Relaxed surfaces of TaNi12In6Te12 (P-1)

Miller indices refer to the conventional cell with roughly a = 7.8 Å, b = 15.9 Å, c = 11.7 Å, alpha = 90.0°, beta = 120.0°, gamma = 90.0°. A slab's termination, or an adsorbate's site, needn't be the most stable one. Unless it was free, the lattice is the bulk crystal's, which may come from another functional.

A (010) slab (12 In, 24 Ni, 2 Ta and 24 Te atoms), relaxed in r2SCAN+rVV10:
62
Lattice="7.8342 0 0 2.0057 10.138 0 0 0 27.9783" pbc="T T F"
Te 1.952 1.139 7.444
Te 5.87 1.129 7.438
Te 3.924 4.525 7.446
Te 7.837 4.494 7.445
Te 1.987 7.873 7.423
Te 5.904 7.883 7.418
Ni 1.972 3.388 8.605
Ni 5.865 3.383 8.601
Ni 3.959 6.79 8.603
Ni 7.845 6.753 8.553
Ni 2.007 10.126 8.553
Ni 5.907 10.134 8.561
In 3.935 2.226 9.925
In 7.814 2.231 9.909
In 5.906 5.649 9.932
In 1.981 5.674 9.884
In 3.954 9.034 9.943
In 7.876 9.022 9.872
Ni 0.011 0.015 11.343
Ni 1.913 3.324 11.293
Ni 7.875 6.77 11.333
Ni 3.888 0.016 11.351
Ni 5.923 3.395 11.36
Ni 3.949 6.784 11.361
Te 3.834 4.443 12.387
Te 1.942 1.116 12.478
Te 5.87 1.098 12.464
Te 7.904 4.552 12.479
Te 1.962 7.92 12.485
Te 5.957 7.906 12.467
Ta 5.866 3.426 13.991
Ta 3.974 6.712 13.987
Te 3.883 2.232 15.511
Te 7.878 2.218 15.494
Te 1.936 5.586 15.5
Te 3.97 9.04 15.514
Te 7.898 9.022 15.5
Te 6.005 5.695 15.591
Ni 1.965 3.368 16.645
Ni 5.891 3.354 16.617
Ni 3.917 6.743 16.618
Ni 5.952 10.122 16.628
Ni 9.829 10.123 16.635
Ni 7.927 6.814 16.686
In 5.886 1.104 18.036
In 3.934 4.489 18.046
In 1.964 1.116 18.106
In 7.858 4.464 18.094
In 2.026 7.907 18.07
In 5.904 7.912 18.054
Ni 3.933 0.004 19.417
Ni 7.833 0.012 19.425
Ni 5.88 3.348 19.375
Ni 1.995 3.385 19.425
Ni 7.868 6.75 19.373
Ni 3.975 6.755 19.377
Te 2.003 5.644 20.533
Te 5.916 5.613 20.532
Te 3.97 9.009 20.54
Te 7.888 8.999 20.534
Te 3.936 2.255 20.561
Te 7.853 2.265 20.555

A (010) slab with C added as an adsorbate (1 C, 12 In, 24 Ni, 2 Ta and 24 Te atoms), relaxed in RPBE with the first 44 atoms held:
63
Lattice="7.8342 0 0 2.0057 10.138 0 0 0 28.1527" pbc="T T F"
Te 1.937 1.138 5.901
Te 5.849 1.121 5.916
Te 3.897 4.521 5.911
Te 7.825 4.487 5.923
Te 1.971 7.856 5.891
Te 5.893 7.878 5.871
Ni 1.956 3.375 7.139
Ni 5.843 3.388 7.107
Ni 3.952 6.786 7.109
Ni 7.826 6.751 7.081
Ni 5.88 10.122 7.085
Ni 9.834 10.114 7.06
In 3.93 2.224 8.546
In 7.781 2.214 8.515
In 1.977 5.665 8.508
In 7.866 9.029 8.502
In 5.887 5.644 8.56
In 3.931 9.023 8.57
Ni 1.883 3.3 9.979
Ni 7.873 6.766 10.031
Ni 3.869 0.019 10.058
Ni 7.827 0.01 10.063
Ni 5.912 3.389 10.064
Ni 3.929 6.776 10.075
Te 1.922 1.108 11.247
Te 3.813 4.426 11.162
Te 7.88 4.542 11.233
Te 5.94 7.894 11.226
Te 5.85 1.113 11.254
Te 1.959 7.907 11.279
Ta 5.843 3.465 12.83
Ta 3.997 6.673 12.823
Te 3.9 2.244 14.427
Te 7.881 2.231 14.373
Te 1.96 5.596 14.419
Te 3.99 9.025 14.399
Te 7.918 9.03 14.406
Te 6.027 5.712 14.491
Ni 1.966 3.372 15.622
Ni 5.911 3.362 15.577
Ni 3.928 6.749 15.589
Ni 2.013 10.128 15.589
Ni 5.971 10.119 15.595
Ni 7.957 6.838 15.674
In 5.942 1.068 17.022
In 5.859 8.039 17.033
In 1.948 1.11 17.148
In 3.94 4.467 17.099
In 7.79 4.402 17.205
In 2.143 7.882 17.172
Ni 7.827 6.816 18.523
Ni 3.994 0.108 18.566
Ni 5.758 3.144 18.617
Ni 1.99 3.384 18.554
Ni 9.826 10.09 18.575
C 6.098 6.521 18.822
Ni 4.272 6.678 18.764
Te 2.033 5.707 19.622
Te 7.883 2.213 19.743
Te 4.031 9.082 19.749
Te 7.888 9.022 19.816
Te 3.77 2.215 19.912
Te 5.632 5.04 20.287

A (010) slab with C added as an adsorbate (1 C, 12 In, 24 Ni, 2 Ta and 24 Te atoms), relaxed in RPBE with the first 44 atoms held:
63
Lattice="7.8342 0 0 2.0057 10.138 0 0 0 28.1527" pbc="T T F"
Te 1.937 1.138 5.901
Te 5.849 1.121 5.916
Te 3.897 4.521 5.911
Te 7.825 4.487 5.923
Te 1.971 7.856 5.891
Te 5.893 7.878 5.871
Ni 1.956 3.375 7.139
Ni 5.843 3.388 7.107
Ni 3.952 6.786 7.109
Ni 7.826 6.751 7.081
Ni 5.88 10.122 7.085
Ni 9.834 10.114 7.06
In 3.93 2.224 8.546
In 7.781 2.214 8.515
In 1.977 5.665 8.508
In 7.866 9.029 8.502
In 5.887 5.644 8.56
In 3.931 9.023 8.57
Ni 1.883 3.3 9.979
Ni 7.873 6.766 10.031
Ni 3.869 0.019 10.058
Ni 7.827 0.01 10.063
Ni 5.912 3.389 10.064
Ni 3.929 6.776 10.075
Te 1.922 1.108 11.247
Te 3.813 4.426 11.162
Te 7.88 4.542 11.233
Te 5.94 7.894 11.226
Te 5.85 1.113 11.254
Te 1.959 7.907 11.279
Ta 5.843 3.465 12.83
Ta 3.997 6.673 12.823
Te 3.9 2.244 14.427
Te 7.881 2.231 14.373
Te 1.96 5.596 14.419
Te 3.99 9.025 14.399
Te 7.918 9.03 14.406
Te 6.027 5.712 14.491
Ni 1.966 3.372 15.622
Ni 5.911 3.362 15.577
Ni 3.928 6.749 15.589
Ni 2.013 10.128 15.589
Ni 5.971 10.119 15.595
Ni 7.957 6.838 15.674
In 5.911 1.119 16.786
In 4.036 4.448 17.143
In 7.781 4.4 17.203
In 2.037 8.007 17.196
In 5.922 7.957 17.179
In 1.939 1.067 17.277
Ni 3.962 6.733 18.523
Ni 7.913 6.718 18.499
Ni 2.028 3.436 18.551
Ni 4.107 0.134 18.844
Ni 7.547 0.256 18.969
C 5.786 0.942 19.012
Ni 5.964 2.851 18.964
Te 5.926 5.487 19.64
Te 3.928 9.05 19.715
Te 2.029 5.678 19.777
Te 7.865 8.762 20.01
Te 3.744 2.372 20.084
Te 8.171 2.456 20.155

A (010) slab (12 In, 24 Ni, 2 Ta and 24 Te atoms), relaxed in RPBE with the first 44 atoms held:
62
Lattice="7.8342 0 0 2.0057 10.138 0 0 0 28.1527" pbc="T T F"
Te 1.937 1.138 5.901
Te 5.849 1.121 5.916
Te 3.897 4.521 5.911
Te 7.825 4.487 5.923
Te 1.971 7.856 5.891
Te 5.893 7.878 5.871
Ni 1.956 3.375 7.139
Ni 5.843 3.388 7.107
Ni 3.952 6.786 7.109
Ni 7.826 6.751 7.081
Ni 5.88 10.122 7.085
Ni 9.834 10.114 7.06
In 3.93 2.224 8.546
In 7.781 2.214 8.515
In 1.977 5.665 8.508
In 7.866 9.029 8.502
In 5.887 5.644 8.56
In 3.931 9.023 8.57
Ni 1.883 3.3 9.979
Ni 7.873 6.766 10.031
Ni 3.869 0.019 10.058
Ni 7.827 0.01 10.063
Ni 5.912 3.389 10.064
Ni 3.929 6.776 10.075
Te 1.922 1.108 11.247
Te 3.813 4.426 11.162
Te 7.88 4.542 11.233
Te 5.94 7.894 11.226
Te 5.85 1.113 11.254
Te 1.959 7.907 11.279
Ta 5.843 3.465 12.83
Ta 3.997 6.673 12.823
Te 3.9 2.244 14.427
Te 7.881 2.231 14.373
Te 1.96 5.596 14.419
Te 3.99 9.025 14.399
Te 7.918 9.03 14.406
Te 6.027 5.712 14.491
Ni 1.966 3.372 15.622
Ni 5.911 3.362 15.577
Ni 3.928 6.749 15.589
Ni 2.013 10.128 15.589
Ni 5.971 10.119 15.595
Ni 7.957 6.838 15.674
In 5.911 1.113 17.083
In 3.955 4.497 17.098
In 7.861 4.472 17.149
In 2.059 7.926 17.14
In 5.91 7.914 17.112
In 1.973 1.108 17.152
Ni 5.886 3.346 18.548
Ni 7.887 6.761 18.515
Ni 0.007 0.026 18.599
Ni 3.961 0.021 18.57
Ni 2.015 3.385 18.574
Ni 3.993 6.751 18.55
Te 2.016 5.647 19.733
Te 5.942 5.615 19.737
Te 3.994 9.018 19.736
Te 7.902 8.998 19.75
Te 3.945 2.26 19.787
Te 7.87 2.283 19.766
